Relaxed structures: Zn0.4375Cd0.5625Se/Cd0.25Mg0.75S0.625Se0.375 on Zn0.375Cd0.625Se(001)

Each layer is strained to the substrate's lattice, and an alloy is one quasirandom cell.

Bulk Cd0.25Mg0.75S0.625Se0.375, strained in its (001) plane (4 Cd, 12 Mg, 10 S and 6 Se atoms), relaxed in r2SCAN+rVV10:
32
Lattice="8.4004 0 0 0 8.4004 0 0 0 11.1828" pbc="T T T"
Mg 0.031 4.124 0.601
Mg 4.168 4.121 0.635
Mg 0.088 0.076 0.659
Cd 4.099 0.057 0.686
Se 6.31 4.185 2.029
Se 6.347 0.02 2.077
Se 2.087 4.176 2.138
S 2.026 0.023 2.182
Mg 2.089 6.358 3.539
Mg 2.075 2.043 3.583
Cd 6.323 6.288 3.625
Cd 6.313 2.119 3.657
S 4.115 2.128 4.944
S 4.122 6.257 4.938
S 0.077 2.085 5.009
S 0.088 6.33 5.001
Mg 0.018 0.016 6.337
Mg 0.083 4.202 6.255
Mg 4.121 4.183 6.282
Cd 4.191 8.395 6.339
Se 6.309 4.181 7.634
S 2.044 0.028 7.724
S 6.359 0.025 7.695
S 2.092 4.178 7.666
Mg 2.094 6.294 8.927
Mg 2.09 2.112 9.034
Mg 6.327 6.356 9.012
Mg 6.306 2.051 9.097
S 0.024 2.083 10.412
S 4.173 2.134 10.368
Se 0.039 6.317 10.447
Se 4.179 6.263 10.393

A superlattice of the two layers (21 Cd, 17 Mg, 15 S, 33 Se and 10 Zn atoms), relaxed in r2SCAN:
96
Lattice="8.4004 0 0 0 8.4004 0 0 0 34.3829" pbc="T T T"
Zn 0.052 0.006 0.653
Cd 4.155 0 0.654
Zn 0.055 4.181 0.67
Cd 4.132 4.195 0.69
Se 6.415 4.207 2.034
Se 6.412 8.393 2.002
Se 1.991 0.09 2.157
Se 1.968 4.103 2.211
Zn 2.033 2.071 3.603
Cd 6.352 2.083 3.602
Cd 6.371 6.318 3.615
Cd 2.045 6.319 3.652
Se 4.079 2.095 4.973
Se 0.114 1.984 5.135
Se 4.218 6.296 5.134
Se 8.395 6.421 5.297
Cd 4.145 4.142 6.65
Cd 0.035 4.153 6.631
Cd 4.159 0.049 6.655
Zn 0.046 0.054 6.667
Se 6.42 0.127 8.052
Se 1.983 0.004 8.181
Se 6.306 4.085 8.161
Se 2.075 4.2 8.285
Zn 2.045 2.075 9.549
Zn 6.374 2.075 9.539
Cd 6.381 6.337 9.547
Zn 2.035 6.327 9.557
Se 4.21 2.063 10.746
Se 4.092 6.324 10.873
Se 0.007 2.088 10.974
Se 0.126 6.309 11.108
Cd 4.167 4.148 12.349
Zn 0.048 0.045 12.397
Cd 4.165 0.043 12.417
Zn 0.037 4.151 12.368
Se 6.421 0.006 13.778
Se 6.411 4.195 13.753
Se 1.988 0.129 13.902
Se 1.991 4.067 13.858
Cd 2.049 6.284 15.296
Cd 6.365 6.297 15.349
Zn 2.037 2.113 15.351
Cd 6.349 2.103 15.37
Se 4.073 2.146 16.747
Se 4.187 6.257 16.837
Se 0.121 2.092 16.886
Se 0.028 6.314 16.979
Cd 4.099 0.025 18.343
Mg 4.141 4.181 18.312
Mg 0.107 0.022 18.406
Mg 0.052 4.183 18.352
Se 6.289 4.183 19.7
Se 6.337 0.014 19.758
S 2.053 0.002 19.891
Se 2.105 4.203 19.86
Mg 2.089 2.042 21.253
Cd 6.311 2.119 21.337
Cd 6.312 6.279 21.309
Mg 2.088 6.363 21.264
S 4.115 2.139 22.621
S 4.123 6.265 22.636
S 0.085 2.084 22.671
S 0.076 6.32 22.689
Mg 0.076 4.19 23.938
Mg 0.008 0.014 23.999
Cd 4.184 0.012 24.025
Mg 4.12 4.192 23.955
S 2.091 4.174 25.326
Se 6.304 4.17 25.298
S 2.029 0.03 25.388
S 6.359 0.033 25.36
Mg 2.079 6.29 26.576
Mg 6.31 6.354 26.648
Mg 2.087 2.115 26.691
Mg 6.305 2.051 26.768
S 4.168 2.131 28.019
Se 4.168 6.266 28.027
S 0.025 2.084 28.052
Se 0.023 6.316 28.069
Mg 0.021 4.131 29.4
Mg 4.161 4.129 29.445
Mg 0.093 0.068 29.458
Cd 4.098 0.051 29.522
Se 6.313 4.191 30.82
Se 6.371 0.006 30.873
Se 2.067 4.179 30.918
S 2.001 0.017 30.989
Mg 2.045 6.341 32.32
Mg 2.046 2.056 32.354
Cd 6.361 2.117 32.431
Cd 6.373 6.281 32.434
S 4.12 2.104 33.627
S 4.111 6.293 33.628
S 0.084 2.101 33.846
S 0.108 6.293 33.859
